Relaxed structures from a DFT study of Pd on W's site in W (Im-3m)

They can include metastable forms and reference structures, such as a clean host or a free molecule. Learned potentials proposed many of the starting structures, and made any amorphous part.

A periodic cell (PdW127), relaxed in PBEsol:
128
Lattice="0 12.6175 0 12.6175 0 0 0 0 -12.6175" pbc="T T T"
W 0.001 0 -12.574
W 1.601 1.601 -11.066
W 11.017 1.601 -11.066
W 1.601 11.017 -11.065
W 11.018 11.017 -11.065
W 4.734 1.576 -11.041
W 7.885 1.576 -11.041
W 1.577 4.733 -11.041
W 4.732 4.732 -11.041
W 7.887 4.731 -11.041
W 11.042 4.733 -11.041
W 1.576 7.884 -11.041
W 4.732 7.887 -11.041
W 7.887 7.887 -11.041
W 11.042 7.885 -11.041
W 4.734 11.042 -11.041
W 7.885 11.042 -11.041
Pd 0.001 0.003 -9.463
W 3.11 0 -9.465
W 6.309 0 -9.465
W 9.509 0 -9.465
W 0.001 3.109 -9.465
W 3.154 3.154 -9.465
W 6.309 3.153 -9.465
W 9.465 3.154 -9.465
W 0.001 6.309 -9.465
W 3.154 6.309 -9.465
W 6.309 6.309 -9.465
W 9.465 6.309 -9.465
W 0.001 9.508 -9.465
W 3.154 9.464 -9.465
W 6.309 9.465 -9.465
W 9.465 9.464 -9.465
W 1.602 1.601 -7.864
W 4.734 1.576 -7.889
W 7.885 1.576 -7.889
W 11.017 1.601 -7.864
W 1.577 4.734 -7.889
W 4.732 4.732 -7.889
W 7.887 4.732 -7.889
W 11.042 4.733 -7.889
W 1.577 7.884 -7.889
W 4.732 7.887 -7.889
W 7.887 7.887 -7.889
W 11.042 7.884 -7.889
W 1.601 11.017 -7.865
W 4.734 11.042 -7.889
W 7.885 11.042 -7.889
W 11.018 11.017 -7.865
W 0.001 0 -6.356
W 3.154 0 -6.312
W 6.309 0 -6.312
W 9.465 0 -6.312
W 0.001 3.154 -6.312
W 3.161 3.16 -6.305
W 6.309 3.156 -6.31
W 9.458 3.16 -6.305
W 0.001 6.309 -6.312
W 3.156 6.309 -6.31
W 6.309 6.309 -6.307
W 9.463 6.309 -6.31
W 0.001 9.464 -6.312
W 3.16 9.458 -6.305
W 6.309 9.463 -6.31
W 9.458 9.458 -6.305
W 1.577 1.576 -4.732
W 4.732 1.576 -4.734
W 7.887 1.576 -4.734
W 11.042 1.576 -4.732
W 1.577 4.732 -4.734
W 4.733 4.733 -4.733
W 7.886 4.733 -4.733
W 11.042 4.732 -4.734
W 1.577 7.887 -4.734
W 4.733 7.885 -4.733
W 7.886 7.885 -4.733
W 11.042 7.887 -4.734
W 1.576 11.042 -4.732
W 4.732 11.042 -4.734
W 7.887 11.042 -4.734
W 11.042 11.042 -4.732
W 0.001 0 -3.156
W 3.153 0 -3.156
W 6.309 0 -3.156
W 9.465 0 -3.156
W 0.001 3.153 -3.156
W 3.156 3.156 -3.156
W 6.309 3.159 -3.156
W 9.463 3.156 -3.156
W 0.001 6.309 -3.156
W 3.159 6.309 -3.156
W 6.309 6.309 -3.156
W 9.46 6.309 -3.156
W 0.001 9.465 -3.156
W 3.156 9.463 -3.156
W 6.309 9.46 -3.156
W 9.463 9.463 -3.156
W 1.577 1.576 -1.581
W 4.732 1.576 -1.579
W 7.887 1.576 -1.579
W 11.042 1.576 -1.581
W 1.577 4.732 -1.579
W 4.733 4.733 -1.58
W 7.886 4.733 -1.58
W 11.042 4.732 -1.579
W 1.577 7.887 -1.579
W 4.733 7.885 -1.58
W 7.886 7.885 -1.58
W 11.042 7.887 -1.579
W 1.576 11.042 -1.581
W 4.732 11.042 -1.579
W 7.887 11.042 -1.579
W 11.042 11.042 -1.581
W 3.154 0 -0.001
W 6.309 0 0
W 9.465 0 -0.001
W 0.001 3.154 -0.001
W 3.16 3.16 -0.007
W 6.309 3.156 -0.003
W 9.458 3.16 -0.007
W 0.001 6.309 0
W 3.156 6.309 -0.003
W 6.309 6.309 -0.006
W 9.463 6.309 -0.003
W 0.001 9.464 -0.001
W 3.16 9.458 -0.007
W 6.309 9.463 -0.003
W 9.459 9.458 -0.007
